Relaxed structures from a DFT study of WF6 adsorbed on bare C54-TiSi2(001)

They can include metastable forms and reference structures, such as a clean host or a free molecule. Learned potentials proposed many of the starting structures, and made any amorphous part.

A slab (6 F, 64 Si, 32 Ti and 1 W atoms), relaxed in optB88-vdW with the first 48 atoms held:
103
Lattice="12.6778 0 0 -1.7814 12.6219 0 0 0 27.2808" pbc="T T F"
Si 5.014 0.257 5.052
Ti 2.265 0.789 5.052
Si 12.195 1.321 5.052
Si 9.545 1.835 5.052
Ti 6.797 2.366 5.052
Si 4.05 2.899 5.052
Si 1.398 3.412 5.052
Ti 11.329 3.945 5.052
Si 8.581 4.476 5.052
Si 5.93 4.99 5.052
Ti 3.183 5.522 5.052
Si 0.434 6.054 5.052
Si 10.462 6.568 5.052
Ti 7.714 7.1 5.052
Si 4.966 7.632 5.052
Si 2.316 8.146 5.052
Ti -0.433 8.677 5.052
Si 9.498 9.21 5.052
Si 6.847 9.723 5.052
Ti 4.099 10.256 5.052
Si 1.351 10.787 5.052
Si -1.299 11.3 5.052
Ti 8.631 11.833 5.052
Si 5.883 12.365 5.052
Ti 0 0 7.201
Si 9.93 0.532 7.201
Si 7.279 1.046 7.201
Ti 4.532 1.578 7.201
Si 1.783 2.11 7.201
Si 11.811 2.623 7.201
Ti 9.063 3.156 7.201
Si 6.315 3.688 7.201
Si 3.665 4.201 7.201
Ti 0.916 4.733 7.201
Si 10.847 5.265 7.201
Si 8.196 5.779 7.201
Ti 5.448 6.311 7.201
Si 2.701 6.843 7.201
Si 0.049 7.357 7.201
Ti 9.98 7.889 7.201
Si 7.231 8.421 7.201
Si 4.581 8.934 7.201
Ti 1.834 9.466 7.201
Si -0.914 9.999 7.201
Si 9.113 10.512 7.201
Ti 6.364 11.045 7.201
Si 3.617 11.576 7.201
Si 0.966 12.089 7.201
Si 0.957 1.03 9.323
Si 8.281 2.038 9.322
Si -0.039 3.704 9.319
Si 1.824 5.778 9.34
Ti 3.619 7.888 9.336
Si 0.903 8.415 9.334
Si 10.916 8.924 9.335
Ti 8.194 9.448 9.345
Si 9.981 11.586 9.327
Ti 6.334 0.022 9.401
Si 3.703 0.485 9.425
Ti 10.902 1.588 9.396
Si 5.305 2.688 9.351
Ti 2.685 3.175 9.405
Si 9.95 4.196 9.408
Si 4.512 5.334 9.382
Ti 11.768 6.316 9.413
Si 9.016 6.857 9.365
Si 6.365 7.386 9.374
Si 5.446 10.019 9.408
Si 2.768 10.475 9.356
Ti 0.032 11.036 9.399
Si 7.259 12.079 9.381
Ti 7.236 4.736 9.472
Si 6.803 2.238 11.134
Si 2.964 1.649 11.436
Ti 0.394 2.344 11.399
Ti 10.495 10.285 11.445
Si 7.821 10.787 11.411
Si 11.404 0.142 11.452
Si 10.108 2.99 11.544
Ti 4.922 4.012 11.528
Si 2.067 4.607 11.469
Si -0.489 4.765 11.479
Ti 9.551 5.588 11.519
Si 4.023 6.539 11.525
Ti 1.353 7.088 11.46
Si 11.287 7.804 11.495
Si 8.714 8.089 11.484
Si 3.148 9.204 11.473
Si 0.542 9.547 11.469
Si 4.912 11.292 11.481
Si -0.599 12.455 11.478
Si 6.558 6.279 11.554
Ti 8.723 0.619 11.691
Ti 5.922 8.815 11.661
Ti 2.178 11.687 11.659
Si 7.489 4.261 12.281
F 4.024 2.354 12.648
F 2.115 11.975 13.44
W 6.43 11.008 13.488
F 8.676 0.367 13.697
F 6.002 9.03 13.696
F 8.191 10.611 14.151
F 4.775 11.388 14.329

A slab (64 Si and 32 Ti atoms), relaxed in r2SCAN+rVV10 with the first 48 atoms held:
96
Lattice="12.5473 0 0 -1.763 12.492 0 0 0 23" pbc="T T F"
Si 4.962 0.254 5
Ti 2.242 0.781 5
Si 12.07 1.307 5
Si 9.447 1.816 5
Ti 6.727 2.342 5
Si 4.008 2.869 5
Si 1.384 3.377 5
Ti 11.212 3.904 5
Si 8.493 4.43 5
Si 5.869 4.939 5
Ti 3.15 5.465 5
Si 0.43 5.992 5
Si 10.354 6.5 5
Ti 7.635 7.027 5
Si 4.915 7.553 5
Si 2.292 8.062 5
Ti -0.428 8.588 5
Si 9.4 9.115 5
Si 6.776 9.623 5
Ti 4.057 10.15 5
Si 1.337 10.676 5
Si -1.286 11.184 5
Ti 8.542 11.711 5
Si 5.822 12.238 5
Ti 0 0 7.127
Si 9.828 0.527 7.127
Si 7.204 1.035 7.127
Ti 4.485 1.562 7.127
Si 1.765 2.088 7.127
Si 11.689 2.596 7.127
Ti 8.97 3.123 7.127
Si 6.25 3.65 7.127
Si 3.627 4.158 7.127
Ti 0.907 4.684 7.127
Si 10.735 5.211 7.127
Si 8.112 5.719 7.127
Ti 5.392 6.246 7.127
Si 2.673 6.773 7.127
Si 0.049 7.281 7.127
Ti 9.877 7.808 7.127
Si 7.157 8.334 7.127
Si 4.534 8.842 7.127
Ti 1.815 9.369 7.127
Si -0.905 9.896 7.127
Si 9.019 10.404 7.127
Ti 6.299 10.931 7.127
Si 3.58 11.457 7.127
Si 0.956 11.965 7.127
Si 8.166 2.012 9.229
Si 5.302 2.656 9.247
Si -0.02 3.648 9.241
Ti 3.583 7.813 9.229
Ti 6.274 0.004 9.331
Si 3.59 0.505 9.304
Si 0.941 1.013 9.251
Ti 10.766 1.563 9.253
Ti 2.699 3.129 9.348
Si 4.443 5.281 9.301
Si 1.806 5.752 9.256
Ti 11.628 6.276 9.346
Si 8.922 6.795 9.311
Si 6.33 7.272 9.25
Si 0.848 8.363 9.273
Si 10.781 8.904 9.269
Ti 8.092 9.364 9.251
Si 5.355 9.906 9.256
Si 2.746 10.372 9.287
Ti 0.038 10.935 9.275
Si 9.853 11.506 9.272
Si 7.247 11.912 9.263
Si 9.903 4.107 9.358
Ti 7.187 4.661 9.388
Si 6.708 2.193 11.098
Ti 0.612 2.373 11.348
Ti 8.711 0.669 11.398
Si 3.432 1.646 11.415
Ti 4.848 3.972 11.431
Si 2.148 4.632 11.372
Si -0.387 4.733 11.36
Ti 9.527 5.513 11.418
Si 6.47 6.162 11.414
Ti 1.245 7.038 11.389
Si 11.078 7.828 11.414
Ti 5.776 8.588 11.384
Si 3.106 8.999 11.411
Si 0.486 9.586 11.412
Ti 10.256 10.278 11.39
Si 7.534 10.565 11.416
Si 5.019 11.078 11.361
Ti 2.219 11.591 11.425
Si -0.421 12.345 11.357
Si 11.396 0.464 11.46
Si 10.416 2.777 11.533
Si 3.93 6.61 11.458
Si 8.496 8.09 11.453
Si 7.437 4.199 12.155

A slab (64 Si and 32 Ti atoms), relaxed in vdW-DF2 with the first 48 atoms held:
96
Lattice="12.8861 0 0 -1.8106 12.8293 0 0 0 27.729" pbc="T T F"
Si 5.096 0.261 5.135
Ti 2.303 0.802 5.135
Si 12.396 1.342 5.135
Si 9.702 1.865 5.135
Ti 6.909 2.405 5.135
Si 4.116 2.946 5.135
Si 1.421 3.468 5.135
Ti 11.515 4.009 5.135
Si 8.722 4.55 5.135
Si 6.028 5.072 5.135
Ti 3.235 5.613 5.135
Si 0.442 6.154 5.135
Si 10.634 6.676 5.135
Ti 7.841 7.217 5.135
Si 5.048 7.757 5.135
Si 2.354 8.28 5.135
Ti -0.44 8.82 5.135
Si 9.654 9.361 5.135
Si 6.959 9.883 5.135
Ti 4.166 10.424 5.135
Si 1.373 10.964 5.135
Si -1.321 11.486 5.135
Ti 8.773 12.027 5.135
Si 5.979 12.568 5.135
Ti 0 0 7.319
Si 10.093 0.541 7.319
Si 7.399 1.063 7.319
Ti 4.606 1.604 7.319
Si 1.813 2.144 7.319
Si 12.005 2.666 7.319
Ti 9.212 3.207 7.319
Si 6.419 3.749 7.319
Si 3.725 4.27 7.319
Ti 0.931 4.811 7.319
Si 11.025 5.352 7.319
Si 8.331 5.873 7.319
Ti 5.538 6.415 7.319
Si 2.745 6.956 7.319
Si 0.05 7.478 7.319
Ti 10.144 8.019 7.319
Si 7.35 8.559 7.319
Si 4.656 9.081 7.319
Ti 1.864 9.622 7.319
Si -0.929 10.163 7.319
Si 9.262 10.685 7.319
Ti 6.469 11.226 7.319
Si 3.677 11.766 7.319
Si 0.982 12.288 7.319
Si 3.677 0.54 9.461
Ti 11.053 1.598 9.514
Si 8.186 2.224 9.506
Si 5.587 2.612 9.542
Ti 2.763 3.194 9.531
Si 0.029 3.753 9.479
Si 10.153 4.219 9.496
Si 4.597 5.403 9.496
Si 1.834 5.869 9.479
Ti -0.899 6.428 9.53
Si 9.162 7.011 9.542
Si 6.563 7.398 9.506
Ti 3.697 8.024 9.514
Si 11.073 9.082 9.462
Si 5.662 10.117 9.498
Si 2.73 10.697 9.474
Si 10.209 11.755 9.475
Si 7.277 12.335 9.498
Si 0.882 1.001 9.554
Ti 7.375 4.811 9.565
Si 0.981 8.621 9.554
Ti 8.316 9.637 9.627
Ti 0.027 11.225 9.575
Ti 4.623 12.814 9.626
Si 4.176 10.298 11.395
Si 8.762 12.152 11.394
Ti 8.612 0.919 11.628
Si 3.108 1.562 11.611
Ti 0.568 2.48 11.611
Ti 4.868 3.985 11.561
Si 2.225 4.674 11.628
Si -0.362 4.947 11.627
Ti 9.882 5.638 11.56
Ti 1.295 7.141 11.611
Si 11.642 8.06 11.611
Ti 6.137 8.703 11.628
Ti 10.678 10.424 11.617
Ti 2.261 12.028 11.614
Si 10.754 3.017 11.666
Si 3.995 6.604 11.666
Si 0.784 9.739 11.743
Si -0.727 12.713 11.743
Si 8.329 3.515 11.776
Si 6.421 6.109 11.776
Si 5.574 1.513 11.881
Si 9.176 8.11 11.882
Si 8.148 10.082 12.564
Si 4.79 12.37 12.564
